Relaxed crystal structures

Na3BrCl2 (P-3m1), relaxed in HSE06:
{"group": "P-3m1", "cell": {"a": 4.078, "c": 9.992}, "sites": [["Na", "1a", 0, 0, 0], ["Na", "2d", "1/3", "2/3", 0.3218], ["Br", "1b", 0, 0, 0.5], ["Cl", "2d", "1/3", "2/3", 0.8393]]}

BaBrCl (Pnma), relaxed in HSE06:
{"group": "Pnma", "cell": {"a": 8.23, "b": 4.847, "c": 9.541}, "sites": [["Ba", "4c", 0.2649, 0.25, 0.1208], ["Cl", "4c", 0.1432, 0.25, 0.432], ["Br", "4c", 0.029, 0.25, 0.8291]]}

Li3BrCl2 (P-3m1), relaxed in HSE06:
{"group": "P-3m1", "cell": {"a": 3.708, "c": 9.066}, "sites": [["Li", "1a", 0, 0, 0], ["Li", "2d", "1/3", "2/3", 0.3215], ["Br", "1b", 0, 0, 0.5], ["Cl", "2d", "1/3", "2/3", 0.839]]}

BeBrCl (Ima2), relaxed in HSE06:
{"group": "Ima2", "cell": {"a": 5.379, "b": 6.242, "c": 11.356}, "sites": [["Be", "4a", 0, 0, 0], ["Br", "4b", 0.25, 0.2002, 0.1048], ["Cl", "4b", 0.25, 0.834, 0.9035]]}

Be2BrCl3 (C2), relaxed in HSE06:
{"group": "I2", "cell": {"a": 9.055, "b": 5.439, "c": 5.6, "beta": 87.7}, "sites": [["Be", "4c", 0.8723, 0, 0.7443], ["Br", "2a", 0, 0.2088, 0], ["Cl", "2b", 0, 0.8121, 0.5], ["Cl", "4c", 0.7516, 0.2508, 0.5666]]}

Be2BrCl3 (P21), relaxed in HSE06:
{"group": "P2_1", "cell": {"a": 6.9, "b": 8.059, "c": 5.906, "beta": 92.93}, "sites": [["Be", "2a", 0.1008, 0.134, 0.8282], ["Be", "2a", 0.9098, 0.8593, 0.6717], ["Br", "2a", 0.2233, 0.898, 0.714], ["Cl", "2a", 0.8148, 0.082, 0.7836], ["Cl", "2a", 0.1887, 0.3352, 0.657], ["Cl", "2a", 0.8072, 0.6635, 0.8422]]}

Be2BrCl3 (Pmn21), relaxed in HSE06:
{"group": "Pmn2_1", "cell": {"a": 9.88, "b": 6.574, "c": 5.176}, "sites": [["Be", "4b", 0.1362, 0.0092, 0], ["Br", "2a", 0, 0.2277, 0.8127], ["Cl", "2a", 0, 0.8259, 0.1776], ["Cl", "4b", 0.2573, 0.1637, 0.2469]]}

Be2BrCl3 (P21), relaxed in HSE06:
{"group": "P2_1", "cell": {"a": 7.014, "b": 8.043, "c": 5.911, "beta": 104}, "sites": [["Be", "2a", 0.1025, 0.134, 0.8513], ["Be", "2a", 0.9081, 0.8595, 0.651], ["Br", "2a", 0.2256, 0.8974, 0.765], ["Cl", "2a", 0.8127, 0.0828, 0.7411], ["Cl", "2a", 0.1919, 0.3353, 0.7002], ["Cl", "2a", 0.8038, 0.6635, 0.798]]}

Be2BrCl3 (Pc), relaxed in HSE06:
{"group": "Pn", "cell": {"a": 5.959, "b": 5.928, "c": 7.78, "beta": 92.53}, "sites": [["Be", "2a", 0, 0.8149, 0.126], ["Be", "2a", 0.5114, 0.6846, 0.8703], ["Br", "2a", 0.3674, 0.8041, 0.1073], ["Cl", "2a", 0.853, 0.7005, 0.9034], ["Cl", "2a", 0.9057, 0.1427, 0.1568], ["Cl", "2a", 0.4124, 0.3581, 0.8376]]}

Sr3BrCl5 (P3m1), relaxed in HSE06:
{"group": "P3m1", "cell": {"a": 4.986, "c": 12.379}, "sites": [["Sr", "1a", 0, 0, 0.995], ["Sr", "1c", "2/3", "1/3", 0.3458], ["Sr", "1b", "1/3", "2/3", 0.6712], ["Br", "1a", 0, 0, 0.2519], ["Cl", "1a", 0, 0, 0.7503], ["Cl", "1c", "2/3", "1/3", 0.5889], ["Cl", "1c", "2/3", "1/3", 0.0793], ["Cl", "1b", "1/3", "2/3", 0.9139], ["Cl", "1b", "1/3", "2/3", 0.4268]]}
